Relaxed structures from a DFT study of these cases:
- HfCl4 adsorbed on a full inhibitor layer of butanal (bound by butanal → C4H7O* + ½ H2; 5.9 per nm²) on bare Mo(110)
- the reaction HfCl4 → HfCl3* + Cl* at a full inhibitor layer of butanal (bound by butanal → C4H7O* + ½ H2; 5.9 per nm²) on bare Mo(110)
- the reaction [C4H7O]* + HfCl4 → Cl* + [C4H7O]HfCl3* at a full inhibitor layer of butanal (bound by butanal → C4H7O* + ½ H2; 5.9 per nm²) on bare Mo(110)
- HfCl4 adsorbed on a full inhibitor layer of butanal (bound by butanal → C4H7O* + ½ H2; 5.9 per nm²), less one molecule per cell, on bare Mo(110)
- the reaction [C4H7O]* + HfCl4 → Cl* + [C4H7O]HfCl3* at a full inhibitor layer of butanal (bound by butanal → C4H7O* + ½ H2; 5.9 per nm²), less one molecule per cell, on bare Mo(110)

They can include metastable forms and reference structures, such as a clean host or a free molecule. Learned potentials proposed many of the starting structures, and made any amorphous part.

A slab (C32Cl4H56HfMo88O8), relaxed in r2SCAN+rVV10 with the first 44 atoms held:
189
Lattice="12.9631 0 0 -6.1003 11.8623 0 0 0 30" pbc="T T F"
Mo 6.482 0 6
Mo 9.15 0.539 6
Mo 11.819 1.078 6
Mo 1.525 1.618 6
Mo 4.194 2.157 6
Mo 6.863 2.696 6
Mo 9.532 3.235 6
Mo -0.762 3.774 6
Mo 1.906 4.314 6
Mo 4.575 4.853 6
Mo 7.244 5.392 6
Mo -3.05 5.931 6
Mo -0.381 6.47 6
Mo 2.288 7.01 6
Mo 4.957 7.549 6
Mo 7.625 8.088 6
Mo -2.669 8.627 6
Mo 0 9.166 6
Mo 2.669 9.706 6
Mo 5.338 10.245 6
Mo -4.957 10.784 6
Mo -2.288 11.323 6
Mo 0 0 8.223
Mo 2.669 0.539 8.223
Mo 5.338 1.078 8.223
Mo 8.007 1.618 8.223
Mo 10.676 2.157 8.223
Mo 0.381 2.696 8.223
Mo 3.05 3.235 8.223
Mo 5.719 3.774 8.223
Mo 8.388 4.314 8.223
Mo -1.906 4.853 8.223
Mo 0.763 5.392 8.223
Mo 3.431 5.931 8.223
Mo 6.1 6.47 8.223
Mo 8.769 7.01 8.223
Mo -1.525 7.549 8.223
Mo 1.144 8.088 8.223
Mo 3.813 8.627 8.223
Mo 6.482 9.166 8.223
Mo -3.813 9.706 8.223
Mo -1.144 10.245 8.223
Mo 1.525 10.784 8.223
Mo 4.194 11.323 8.223
Mo 1.518 1.585 10.436
Mo 4.176 2.169 10.425
Mo 9.542 3.227 10.38
Mo 9.896 5.911 10.417
Mo 2.295 7.024 10.441
Mo -2.649 8.615 10.443
Mo 0.005 9.189 10.402
Mo -4.961 10.764 10.418
Mo 6.474 0.001 10.457
Mo 9.131 0.519 10.494
Mo 11.82 1.063 10.466
Mo 6.871 2.693 10.503
Mo -0.752 3.769 10.467
Mo 1.899 4.309 10.474
Mo 4.599 4.856 10.495
Mo 7.249 5.391 10.497
Mo -0.375 6.462 10.472
Mo 4.961 7.555 10.496
Mo 7.641 8.095 10.46
Mo 2.68 9.724 10.47
Mo 5.327 10.237 10.458
Mo -2.304 11.322 10.453
Mo 10.632 2.148 12.525
Mo -1.51 7.537 12.507
Mo -0.021 0.083 12.626
Mo 2.67 0.524 12.557
Mo 7.961 1.76 12.62
Mo 2.955 3.155 12.568
Mo -1.918 4.763 12.618
Mo 3.416 5.922 12.637
Mo 8.817 6.998 12.633
Mo 1.148 8.051 12.601
Mo 6.537 9.113 12.647
Mo -1.152 10.206 12.574
Mo 5.27 1.1 12.679
Mo 5.564 3.824 12.702
Mo 8.524 4.316 12.678
Mo 0.771 5.451 12.681
Mo 6.257 6.54 12.703
Mo 3.791 8.557 12.688
Mo -3.824 9.64 12.687
Mo 1.523 10.734 12.678
Mo 0.408 2.679 12.757
Mo 4.239 11.361 12.763
O 7.039 0.474 14.034
O 3.877 4.254 14.089
O -0.373 4.366 14.129
O 10.453 0.955 14.301
O 6.283 5.108 14.266
O 3.621 7.218 14.33
O 2.991 10.562 14.304
O -3.861 8.339 14.362
C 11.655 0.31 14.548
H -0.672 10.518 14.48
C -1.217 11.54 14.516
C -0.127 1.189 14.625
C 7.598 4.774 14.617
C 1.177 7.017 14.613
C 2.394 7.812 14.576
C 7.923 9.018 14.622
C 5.852 0.714 14.719
H -0.56 2.208 14.692
H 6.82 2.865 14.666
C 7.815 3.331 14.687
C 6.674 8.258 14.732
H 1.414 5.95 14.808
H 6.921 7.198 14.884
H -3.33 11.377 14.902
H 2.469 8.627 15.289
H -4.906 9.829 15.342
H 5.489 11.404 15.318
C 3.919 3.926 15.416
H -2.43 5.037 15.44
H 8.024 5.426 15.382
H -0.836 7.13 15.405
H 0.025 8.647 15.352
C -0.46 4.425 15.499
H 4.728 8.932 15.47
C -2.388 11.5 15.466
H 5.943 1.318 15.619
H 4.314 2.924 15.582
C 0.146 7.586 15.582
C 2.928 10.859 15.624
H 8.697 1.678 15.723
H 1.616 1.637 15.796
C 8.619 2.76 15.843
H 9.647 3.127 15.828
C 5.728 8.717 15.844
C 0.735 0.988 15.865
H 0.897 10.474 15.916
H -4.992 11.824 15.901
H 3.632 0.596 15.991
H 0.464 4.162 16.011
H -2.248 9.388 15.951
C -1.597 4.767 16.096
H 3.871 11.157 16.064
H 3.188 5.721 16.21
H 6.108 9.659 16.262
C 3.558 4.722 16.42
C 1.833 10.765 16.382
H 5.274 6.727 16.536
C -2.277 10.352 16.465
C 0.558 7.426 17.042
C 5.631 7.672 16.951
H -0.502 2.261 17.128
H -3.154 10.332 17.122
H -1.375 10.454 17.076
C -0.035 1.274 17.157
H 6.917 2.702 17.197
C 7.948 3.071 17.183
H 1.552 7.851 17.211
H 12.133 0.54 17.313
H 0.59 6.372 17.321
H 7.903 4.145 17.379
H 9.335 6.056 17.424
H 6.609 7.494 17.407
C -1.84 4.84 17.567
H -2.156 6.992 17.652
H -0.138 7.935 17.713
H 4.941 7.986 17.74
C 3.708 4.3 17.845
C 1.79 11.073 17.846
H 4.207 3.326 17.879
H 10.575 3.944 17.887
C -2.665 6.071 17.941
H 7.179 0.033 18.012
H 9.661 0.458 18.003
H 0.625 1.234 18.027
H 8.478 2.597 18.014
H 1.701 3.521 18.136
H -0.891 4.826 18.112
H 4.376 5.004 18.357
H 1.356 10.216 18.378
H 3.849 10.618 18.369
C 3.129 11.434 18.474
C 2.385 4.231 18.608
H 1.898 5.207 18.63
Cl 7.677 9.945 18.902
H -2.858 6.109 19.014
Cl 3.457 0.845 19.072
H 3.012 11.644 19.538
H 2.541 3.912 19.64
Cl -1.697 9.129 19.948
Hf -3.378 10.706 19.954
Cl -3.928 11.105 22.149

A slab (C32H56Mo88O8), relaxed in r2SCAN+rVV10 with the first 44 atoms held:
184
Lattice="12.9631 0 0 -6.1003 11.8623 0 0 0 27.5" pbc="T T F"
Mo 6.482 0 6
Mo 9.15 0.539 6
Mo 11.819 1.078 6
Mo 1.525 1.618 6
Mo 4.194 2.157 6
Mo 6.863 2.696 6
Mo 9.532 3.235 6
Mo -0.762 3.774 6
Mo 1.906 4.314 6
Mo 4.575 4.853 6
Mo 7.244 5.392 6
Mo -3.05 5.931 6
Mo -0.381 6.47 6
Mo 2.288 7.01 6
Mo 4.957 7.549 6
Mo 7.625 8.088 6
Mo -2.669 8.627 6
Mo 0 9.166 6
Mo 2.669 9.706 6
Mo 5.338 10.245 6
Mo -4.957 10.784 6
Mo -2.288 11.323 6
Mo 0 0 8.223
Mo 2.669 0.539 8.223
Mo 5.338 1.078 8.223
Mo 8.007 1.618 8.223
Mo 10.676 2.157 8.223
Mo 0.381 2.696 8.223
Mo 3.05 3.235 8.223
Mo 5.719 3.774 8.223
Mo 8.388 4.314 8.223
Mo -1.906 4.853 8.223
Mo 0.763 5.392 8.223
Mo 3.431 5.931 8.223
Mo 6.1 6.47 8.223
Mo 8.769 7.01 8.223
Mo -1.525 7.549 8.223
Mo 1.144 8.088 8.223
Mo 3.813 8.627 8.223
Mo 6.482 9.166 8.223
Mo -3.813 9.706 8.223
Mo -1.144 10.245 8.223
Mo 1.525 10.784 8.223
Mo 4.194 11.323 8.223
Mo 1.518 1.586 10.436
Mo 4.177 2.168 10.427
Mo 9.542 3.227 10.379
Mo 9.896 5.911 10.417
Mo 2.296 7.023 10.443
Mo -2.649 8.615 10.444
Mo 0.005 9.189 10.404
Mo -4.959 10.765 10.419
Mo 6.474 0 10.457
Mo 9.131 0.519 10.492
Mo 11.82 1.063 10.463
Mo 6.87 2.693 10.502
Mo -0.751 3.77 10.466
Mo 1.899 4.31 10.475
Mo 4.599 4.857 10.495
Mo 7.249 5.392 10.495
Mo -0.375 6.462 10.473
Mo 4.96 7.553 10.496
Mo 7.641 8.096 10.461
Mo 2.679 9.723 10.471
Mo 5.326 10.235 10.458
Mo -2.304 11.321 10.456
Mo 10.631 2.149 12.521
Mo -1.511 7.537 12.507
Mo -0.023 0.084 12.622
Mo 2.67 0.525 12.559
Mo 7.962 1.759 12.619
Mo 2.956 3.157 12.567
Mo -1.917 4.762 12.619
Mo 3.416 5.922 12.642
Mo 8.818 6.997 12.634
Mo 1.149 8.047 12.604
Mo 6.538 9.113 12.647
Mo -1.153 10.207 12.577
Mo 5.272 1.096 12.678
Mo 5.565 3.825 12.7
Mo 8.525 4.316 12.675
Mo 0.77 5.451 12.684
Mo 6.256 6.538 12.7
Mo 3.794 8.553 12.691
Mo -3.824 9.639 12.691
Mo 1.521 10.73 12.676
Mo 0.406 2.68 12.754
Mo 4.237 11.36 12.758
O 7.045 0.47 14.032
O 3.881 4.249 14.092
O -0.373 4.364 14.133
O 10.445 0.955 14.295
O 6.282 5.111 14.266
O 3.617 7.217 14.339
O 2.994 10.556 14.301
O -3.858 8.336 14.363
C 11.648 0.312 14.542
H -0.704 10.512 14.502
C -1.218 11.548 14.529
C -0.139 1.197 14.619
C 7.599 4.779 14.611
C 1.173 7.019 14.623
C 2.39 7.812 14.584
C 7.929 9.018 14.624
C 5.863 0.712 14.72
H -0.574 2.213 14.698
H 6.821 2.87 14.665
C 7.817 3.334 14.681
C 6.676 8.263 14.736
H 1.408 5.952 14.817
H 6.918 7.201 14.884
H -3.326 11.394 14.91
H 2.465 8.63 15.293
H -4.895 9.828 15.343
H 5.485 11.406 15.311
C 3.915 3.885 15.409
H 8.024 5.429 15.379
H -0.84 7.134 15.417
H 0.017 8.652 15.358
H 4.297 2.875 15.545
C -0.453 4.417 15.502
H -2.421 5.036 15.46
H 4.729 8.914 15.488
C -2.392 11.558 15.476
H 5.958 1.327 15.613
C 0.14 7.592 15.59
C 2.935 10.86 15.619
H 8.695 1.683 15.722
C 0.745 0.975 15.837
H 1.618 1.632 15.763
C 8.622 2.766 15.837
H 9.651 3.128 15.818
H -4.973 11.815 15.83
H 3.619 0.692 15.922
C 5.736 8.723 15.853
H 0.904 10.484 15.928
H 0.473 4.148 16.008
C -1.585 4.759 16.109
H -2.321 9.491 16.134
H 3.88 11.159 16.054
H 3.205 5.665 16.256
H 6.105 9.676 16.254
C 3.559 4.654 16.435
C 1.844 10.776 16.383
H 5.342 6.729 16.579
C -2.297 10.494 16.568
C 5.672 7.692 16.977
C 0.556 7.437 17.051
H -1.368 10.604 17.134
C 0.015 1.21 17.161
H -0.422 2.211 17.203
H 6.921 2.724 17.193
C 7.955 3.085 17.178
H 1.55 7.862 17.215
H 12.165 0.494 17.296
H 0.589 6.384 17.334
H -3.131 10.578 17.271
H 7.917 4.16 17.369
H 6.656 7.551 17.434
H 9.361 6.045 17.456
C -1.817 4.824 17.581
H -2.128 6.977 17.676
H -0.138 7.949 17.722
C 3.681 4.176 17.846
H 4.973 7.997 17.761
C 1.815 11.102 17.844
H 4.132 3.176 17.851
H 10.597 3.929 17.901
H 7.208 0.066 18.006
H 9.687 0.49 17.971
H 0.699 1.098 18.007
H 8.482 2.611 18.01
C -2.636 6.057 17.966
H 1.646 3.468 18.111
H -0.864 4.804 18.12
H 4.379 4.829 18.386
H 1.386 10.252 18.391
H 3.878 10.653 18.351
C 3.159 11.471 18.455
C 2.35 4.146 18.598
H 1.897 5.139 18.626
H -2.824 6.091 19.041
H 3.053 11.691 19.518
H 2.486 3.812 19.629

A slab (C32H56Mo88O8), relaxed in r2SCAN+rVV10 with the first 44 atoms held:
184
Lattice="12.9631 0 0 -6.1003 11.8623 0 0 0 27.5" pbc="T T F"
Mo 6.482 0 6
Mo 9.15 0.539 6
Mo 11.819 1.078 6
Mo 1.525 1.618 6
Mo 4.194 2.157 6
Mo 6.863 2.696 6
Mo 9.532 3.235 6
Mo -0.762 3.774 6
Mo 1.906 4.314 6
Mo 4.575 4.853 6
Mo 7.244 5.392 6
Mo -3.05 5.931 6
Mo -0.381 6.47 6
Mo 2.288 7.01 6
Mo 4.957 7.549 6
Mo 7.625 8.088 6
Mo -2.669 8.627 6
Mo 0 9.166 6
Mo 2.669 9.706 6
Mo 5.338 10.245 6
Mo -4.957 10.784 6
Mo -2.288 11.323 6
Mo 0 0 8.223
Mo 2.669 0.539 8.223
Mo 5.338 1.078 8.223
Mo 8.007 1.618 8.223
Mo 10.676 2.157 8.223
Mo 0.381 2.696 8.223
Mo 3.05 3.235 8.223
Mo 5.719 3.774 8.223
Mo 8.388 4.314 8.223
Mo -1.906 4.853 8.223
Mo 0.763 5.392 8.223
Mo 3.431 5.931 8.223
Mo 6.1 6.47 8.223
Mo 8.769 7.01 8.223
Mo -1.525 7.549 8.223
Mo 1.144 8.088 8.223
Mo 3.813 8.627 8.223
Mo 6.482 9.166 8.223
Mo -3.813 9.706 8.223
Mo -1.144 10.245 8.223
Mo 1.525 10.784 8.223
Mo 4.194 11.323 8.223
Mo 1.52 1.586 10.439
Mo 4.177 2.168 10.428
Mo 9.541 3.225 10.38
Mo 9.899 5.91 10.417
Mo 2.295 7.029 10.438
Mo -2.648 8.614 10.443
Mo 0.006 9.188 10.406
Mo -4.959 10.765 10.418
Mo 6.471 0 10.459
Mo 9.127 0.521 10.492
Mo 11.82 1.063 10.463
Mo 6.866 2.691 10.505
Mo -0.749 3.768 10.466
Mo 1.901 4.308 10.475
Mo 4.6 4.855 10.493
Mo 7.25 5.39 10.494
Mo -0.373 6.462 10.474
Mo 4.965 7.558 10.491
Mo 7.643 8.098 10.456
Mo 2.676 9.726 10.47
Mo 5.324 10.235 10.46
Mo -2.304 11.32 10.455
Mo 10.633 2.152 12.518
Mo -1.507 7.537 12.507
Mo -0.029 0.082 12.625
Mo 2.666 0.529 12.553
Mo 7.953 1.763 12.623
Mo 2.963 3.155 12.579
Mo -1.917 4.76 12.619
Mo 3.421 5.939 12.609
Mo 8.814 6.996 12.626
Mo 1.151 8.035 12.618
Mo 6.541 9.117 12.648
Mo -1.151 10.199 12.583
Mo 5.265 1.089 12.687
Mo 5.575 3.821 12.704
Mo 8.526 4.315 12.68
Mo 0.775 5.446 12.681
Mo 6.265 6.542 12.691
Mo 3.781 8.568 12.701
Mo -3.825 9.639 12.692
Mo 1.518 10.73 12.675
Mo 0.412 2.675 12.76
Mo 4.238 11.36 12.753
O 7.038 0.471 14.041
O 3.867 4.338 14.055
O -0.364 4.351 14.127
O 10.423 0.965 14.289
O 6.285 5.116 14.269
O 3.661 7.2 14.327
O 3.005 10.534 14.292
O -3.852 8.313 14.355
C 11.618 0.308 14.536
H -0.637 10.493 14.48
C -1.202 11.505 14.543
C -0.151 1.167 14.628
C 7.601 4.777 14.613
C 1.223 6.971 14.627
C 2.428 7.786 14.575
C 7.942 9.003 14.623
C 5.852 0.692 14.73
H -0.552 2.193 14.735
H 6.803 2.876 14.672
C 7.806 3.329 14.685
C 6.678 8.265 14.733
H 1.488 5.908 14.811
H 6.9 7.198 14.876
H -3.301 11.305 14.969
H 2.497 8.592 15.299
H 5.442 11.401 15.301
C 3.872 4.394 15.426
H 8.031 5.424 15.381
H 0.075 8.571 15.445
H -4.87 9.803 15.351
C -0.434 4.381 15.498
H -2.407 4.985 15.482
H -0.764 7.043 15.488
C -2.353 11.427 15.518
H 5.914 1.338 15.602
H 3.306 2.432 15.601
C 0.216 7.505 15.641
H 4.728 8.806 15.555
C 2.939 10.829 15.612
H 8.658 1.669 15.734
C 0.716 0.874 15.843
H 1.63 1.465 15.775
C 8.599 2.753 15.846
H 9.634 3.1 15.831
H 4.158 5.365 15.809
H -5.076 11.689 15.827
C 5.768 8.739 15.867
H 0.907 10.446 15.902
H 0.499 4.111 15.991
H -2.222 9.317 16
H 3.67 0.513 16.058
C -1.563 4.705 16.119
H 3.88 11.126 16.056
C 3.548 3.333 16.158
H 6.072 9.75 16.161
C 1.842 10.737 16.368
C -2.216 10.28 16.516
H 5.583 6.796 16.792
C 0.691 7.31 17.08
C 5.869 7.812 17.076
H -1.284 10.369 17.082
C 0.008 1.16 17.168
H -0.33 2.197 17.221
H 6.889 2.748 17.19
C 7.931 3.085 17.183
H 1.666 7.781 17.229
H -3.045 10.286 17.23
H 12.09 0.525 17.291
H 0.793 6.248 17.318
H 7.919 4.16 17.378
H 9.416 6.002 17.508
H 6.894 7.774 17.456
C 3.512 3.275 17.65
C -1.778 4.753 17.594
H -2.057 6.908 17.728
H -0.004 7.754 17.798
C 1.797 11.058 17.828
H 10.628 3.861 17.908
H 5.213 8.134 17.889
H 7.176 0.01 17.985
H 9.649 0.472 17.967
H 0.672 0.973 18.017
H 4.146 2.443 17.985
H 8.443 2.597 18.017
H 2.498 2.997 17.968
C -2.575 5.991 18.008
H -0.819 4.716 18.121
H 4.971 4.812 18.1
H 3.308 5.398 18.062
C 3.94 4.556 18.352
H 1.377 10.201 18.371
H 3.863 10.641 18.356
C 3.131 11.447 18.451
H -2.751 6.007 19.085
H 3.875 4.444 19.435
H 3.012 11.67 19.512

A slab (C32Cl4H56HfMo88O8), relaxed in r2SCAN+rVV10 with the first 44 atoms held:
189
Lattice="12.9631 0 0 -6.1003 11.8623 0 0 0 30" pbc="T T F"
Mo 6.482 0 6
Mo 9.15 0.539 6
Mo 11.819 1.078 6
Mo 1.525 1.618 6
Mo 4.194 2.157 6
Mo 6.863 2.696 6
Mo 9.532 3.235 6
Mo -0.762 3.774 6
Mo 1.906 4.314 6
Mo 4.575 4.853 6
Mo 7.244 5.392 6
Mo -3.05 5.931 6
Mo -0.381 6.47 6
Mo 2.288 7.01 6
Mo 4.957 7.549 6
Mo 7.625 8.088 6
Mo -2.669 8.627 6
Mo 0 9.166 6
Mo 2.669 9.706 6
Mo 5.338 10.245 6
Mo -4.957 10.784 6
Mo -2.288 11.323 6
Mo 0 0 8.223
Mo 2.669 0.539 8.223
Mo 5.338 1.078 8.223
Mo 8.007 1.618 8.223
Mo 10.676 2.157 8.223
Mo 0.381 2.696 8.223
Mo 3.05 3.235 8.223
Mo 5.719 3.774 8.223
Mo 8.388 4.314 8.223
Mo -1.906 4.853 8.223
Mo 0.763 5.392 8.223
Mo 3.431 5.931 8.223
Mo 6.1 6.47 8.223
Mo 8.769 7.01 8.223
Mo -1.525 7.549 8.223
Mo 1.144 8.088 8.223
Mo 3.813 8.627 8.223
Mo 6.482 9.166 8.223
Mo -3.813 9.706 8.223
Mo -1.144 10.245 8.223
Mo 1.525 10.784 8.223
Mo 4.194 11.323 8.223
Mo 1.513 1.588 10.447
Mo 4.178 2.175 10.43
Mo 9.544 3.225 10.363
Mo 9.91 5.931 10.438
Mo 2.288 7.023 10.447
Mo 7.645 8.105 10.43
Mo -0.008 9.179 10.43
Mo -4.962 10.756 10.437
Mo 0.368 11.859 10.448
Mo 9.127 0.511 10.485
Mo 11.822 1.052 10.473
Mo 6.872 2.69 10.491
Mo -0.751 3.777 10.476
Mo 1.894 4.301 10.473
Mo 4.595 4.852 10.479
Mo 7.247 5.397 10.472
Mo -0.368 6.466 10.49
Mo 4.968 7.553 10.477
Mo -2.653 8.627 10.463
Mo 2.666 9.718 10.467
Mo 5.331 10.229 10.47
Mo -2.3 11.327 10.457
Mo 10.619 2.174 12.499
Mo 2.671 0.556 12.586
Mo 5.268 1.097 12.632
Mo 7.967 1.748 12.602
Mo 2.953 3.166 12.581
Mo 8.495 4.285 12.634
Mo -1.921 4.733 12.628
Mo 3.454 5.896 12.574
Mo 6.298 6.526 12.639
Mo 8.824 6.936 12.59
Mo -1.528 7.621 12.603
Mo -3.832 9.71 12.64
Mo -1.181 10.215 12.62
Mo 12.912 0.091 12.668
Mo 5.589 3.837 12.723
Mo 0.787 5.431 12.701
Mo 1.144 8.008 12.664
Mo 3.803 8.58 12.677
Mo 6.536 9.093 12.675
Mo 1.503 10.711 12.669
Mo 0.413 2.674 12.76
Mo 4.213 11.327 12.752
O 7.03 0.476 13.993
O 3.907 4.283 14.087
O 10.317 0.986 14.234
O -0.381 4.372 14.163
O 3.82 7.172 14.246
O 6.29 5.231 14.267
O 2.92 10.566 14.292
C 11.519 0.346 14.514
C 2.584 7.743 14.525
C -0.272 1.245 14.63
H 6.69 2.96 14.587
C 7.722 3.356 14.622
C 7.594 4.813 14.569
C 1.398 6.897 14.627
C 7.543 9.721 14.611
C -1.288 11.717 14.562
C 5.874 0.799 14.68
H -0.739 2.248 14.652
H 1.714 5.834 14.736
H -0.94 10.633 14.652
Cl -2.723 6.952 14.785
O -4.007 9.51 14.761
H 3.054 1.001 15.008
C 6.653 8.631 14.997
H 7.272 10.674 15.049
H 7.084 7.629 15.119
H 8.077 5.409 15.34
H 2.658 8.533 15.268
H 5.328 11.463 15.302
H 4.591 9.141 15.356
C 3.627 0.167 15.454
H 6.005 1.478 15.51
C -0.26 4.342 15.534
C 3.93 4.444 15.452
H -3.142 11.18 15.464
H 0.26 8.385 15.648
C 2.81 10.865 15.611
H 8.563 1.66 15.655
C 8.445 2.734 15.809
H 2.644 2.885 15.806
H 4.569 5.255 15.764
H -0.426 6.796 15.768
C 0.516 7.333 15.786
C 0.508 1.115 15.937
H 9.461 3.128 15.884
H 0.769 4.209 15.863
C 5.496 8.959 15.929
H 0.803 10.348 15.862
H 1.133 0.225 15.968
H 1.196 1.957 15.988
H -2.271 4.641 15.978
H 3.72 11.234 16.068
C 3.224 3.674 16.273
C 1.71 10.696 16.346
C -1.276 4.485 16.38
H 5.164 6.912 16.506
Hf -3.859 8.56 16.539
H 5.721 9.897 16.45
C 3.991 0.542 16.889
H 4.517 1.494 16.941
H 6.657 2.582 17.048
C 5.215 7.895 16.972
H 11.826 1.938 17.059
C 7.675 2.98 17.108
C 1.201 7.13 17.135
C -0.397 1.145 17.165
H 2.112 7.727 17.211
H 12.035 0.202 17.305
H 7.59 4.045 17.327
H 1.48 6.082 17.272
H -1.477 11.634 17.331
Cl -1.75 8.98 17.438
H 3.087 0.62 17.498
H 4.261 8.09 17.466
Cl 8.447 6.57 17.629
H 5.989 7.863 17.74
C 3.157 3.805 17.761
C 1.628 10.988 17.811
C -1.104 4.602 17.862
Cl -4.957 10.1 17.936
H 9.455 0.431 18.031
H 8.166 2.495 17.954
H 2.118 4.022 18.046
H 3.814 5.853 18.039
H 0.545 7.417 17.958
H 0.887 11.783 17.972
H 0.179 1.326 18.076
H 5.12 4.669 18.097
H -1.122 5.672 18.112
H 3.362 2.827 18.209
H -0.112 4.242 18.15
H 1.21 10.109 18.319
H 9.793 4.302 18.431
C 4.077 4.849 18.372
H 3.693 10.594 18.367
H 10.767 2.836 18.546
C 2.942 11.382 18.472
C 10.777 3.916 18.693
H 4.008 4.829 19.46
H 2.796 11.564 19.537
H -2.026 4.109 19.755

A slab (C32Cl4H56HfMo88O8), relaxed in r2SCAN+rVV10 with the first 44 atoms held:
189
Lattice="12.9631 0 0 -6.1003 11.8623 0 0 0 30" pbc="T T F"
Mo 6.482 0 6
Mo 9.15 0.539 6
Mo 11.819 1.078 6
Mo 1.525 1.618 6
Mo 4.194 2.157 6
Mo 6.863 2.696 6
Mo 9.532 3.235 6
Mo -0.762 3.774 6
Mo 1.906 4.314 6
Mo 4.575 4.853 6
Mo 7.244 5.392 6
Mo -3.05 5.931 6
Mo -0.381 6.47 6
Mo 2.288 7.01 6
Mo 4.957 7.549 6
Mo 7.625 8.088 6
Mo -2.669 8.627 6
Mo 0 9.166 6
Mo 2.669 9.706 6
Mo 5.338 10.245 6
Mo -4.957 10.784 6
Mo -2.288 11.323 6
Mo 0 0 8.223
Mo 2.669 0.539 8.223
Mo 5.338 1.078 8.223
Mo 8.007 1.618 8.223
Mo 10.676 2.157 8.223
Mo 0.381 2.696 8.223
Mo 3.05 3.235 8.223
Mo 5.719 3.774 8.223
Mo 8.388 4.314 8.223
Mo -1.906 4.853 8.223
Mo 0.763 5.392 8.223
Mo 3.431 5.931 8.223
Mo 6.1 6.47 8.223
Mo 8.769 7.01 8.223
Mo -1.525 7.549 8.223
Mo 1.144 8.088 8.223
Mo 3.813 8.627 8.223
Mo 6.482 9.166 8.223
Mo -3.813 9.706 8.223
Mo -1.144 10.245 8.223
Mo 1.525 10.784 8.223
Mo 4.194 11.323 8.223
Mo 1.522 1.606 10.436
Mo 4.17 2.189 10.419
Mo 9.514 3.215 10.393
Mo 1.857 4.328 10.43
Mo 9.897 5.903 10.429
Mo -2.637 8.613 10.434
Mo 0.01 9.18 10.395
Mo -4.944 10.777 10.406
Mo 6.494 0.003 10.462
Mo 9.143 0.537 10.473
Mo 11.817 1.063 10.467
Mo 6.835 2.699 10.532
Mo -0.767 3.77 10.479
Mo 4.589 4.858 10.484
Mo 7.227 5.389 10.466
Mo -0.38 6.475 10.484
Mo 2.31 7.027 10.465
Mo 4.983 7.546 10.512
Mo 7.645 8.089 10.472
Mo 2.708 9.721 10.483
Mo 5.337 10.208 10.485
Mo -2.281 11.337 10.456
Mo 2.622 0.485 12.54
Mo 10.617 2.114 12.523
Mo -1.513 7.585 12.528
Mo 1.493 10.786 12.515
Mo -0.019 0.053 12.611
Mo 2.95 3.225 12.55
Mo 5.622 3.858 12.646
Mo 8.454 4.269 12.649
Mo -1.912 4.756 12.605
Mo 3.384 5.925 12.552
Mo 8.816 6.901 12.57
Mo 1.171 8.043 12.642
Mo -3.754 9.705 12.635
Mo -1.116 10.265 12.586
Mo 7.947 1.644 12.703
Mo 0.42 2.695 12.741
Mo 0.779 5.465 12.702
Mo 6.203 6.5 12.711
Mo 6.663 9.057 12.678
Mo 5.279 1.07 12.753
Mo 4.343 11.269 12.792
Mo 3.736 8.605 12.866
O -0.376 4.352 14.117
O -3.511 8.195 14.145
O 7.677 0.169 14.256
O 10.488 0.917 14.287
O 3.694 7.016 14.361
Cl 4.31 2.667 14.476
C 8.31 8.93 14.521
O 3.876 10.081 14.459
H -0.359 10.395 14.476
C 11.71 0.334 14.568
C -0.072 1.197 14.594
C 7.588 4.831 14.612
O 6.165 5.12 14.626
C 1.232 6.992 14.635
C 2.511 7.692 14.607
C -0.772 11.453 14.584
C 6.421 0.516 14.681
C 7.076 8.156 14.734
H -0.433 2.226 14.771
C 8.021 3.447 14.758
H 7.179 2.777 14.927
H 1.412 5.922 14.872
H 7.349 7.142 15.023
H 10.099 2.966 15.145
H 8.136 5.536 15.229
H -2.838 11.438 15.183
H -2.16 5.67 15.303
H -4.404 9.668 15.285
H 2.619 8.455 15.366
H 5.752 9.685 15.428
H 5.539 11.46 15.364
H 6.415 1.229 15.506
C -0.488 4.488 15.502
H -0.727 7.412 15.495
H 0.379 8.761 15.455
H -4.852 11.639 15.491
H 1.813 1.435 15.601
C 0.32 7.685 15.65
H 3.064 11.538 15.622
C 0.922 0.803 15.678
C 9.199 3.223 15.7
C 3.426 10.523 15.666
C -1.852 11.513 15.655
C 6.19 8.766 15.803
C -1.483 5.198 16.022
H 5.347 8.094 15.958
H 0.298 3.982 16.057
H 4.288 0.623 16.153
H 9.405 4.173 16.184
H -1.854 9.421 16.242
H 8.47 1.299 16.381
O 3.405 4.564 16.535
Hf 5.324 5.016 16.617
C -1.716 10.406 16.696
C 8.966 2.18 16.784
C 3.413 9.867 16.832
H 3.813 8.867 16.939
C 0.328 0.897 17.08
C 0.755 7.427 17.088
C 6.887 9.052 17.134
H 7.573 9.899 17.058
H 12.415 0.253 17.184
H 9.921 1.852 17.204
H 1.799 7.705 17.235
H -0.729 10.431 17.166
H 0.026 1.921 17.303
H 0.664 6.371 17.335
C -1.792 5.427 17.463
H 7.444 8.187 17.492
H -2.466 10.524 17.482
H 2.768 2.25 17.604
H 8.348 2.575 17.589
Cl 5.668 2.867 17.571
C 2.655 4.331 17.643
H 10.089 5.355 17.598
Cl 7.488 5.587 17.619
H -1.56 6.471 17.706
H 1.053 0.591 17.837
H 0.15 8.002 17.793
H 2.404 11.459 17.834
H 6.143 9.308 17.89
C 2.39 3.12 18.134
Cl 4.552 6.756 18.089
C 2.851 10.49 18.072
H 2.355 5.234 18.17
H -1.417 3.459 18.263
H -0.013 4.521 18.328
C -1.097 4.489 18.434
H 2.037 9.858 18.449
H 4.698 11.314 18.863
C 3.891 10.65 19.181
H 0.82 2.365 19.398
H 4.333 9.686 19.443
C 1.775 2.897 19.478
H -1.343 4.749 19.464
H 2.937 1.118 19.932
H 1.553 3.861 19.945
H 3.44 11.07 20.081
C 2.714 2.091 20.378
H 3.662 2.614 20.513
H 2.268 1.917 21.358
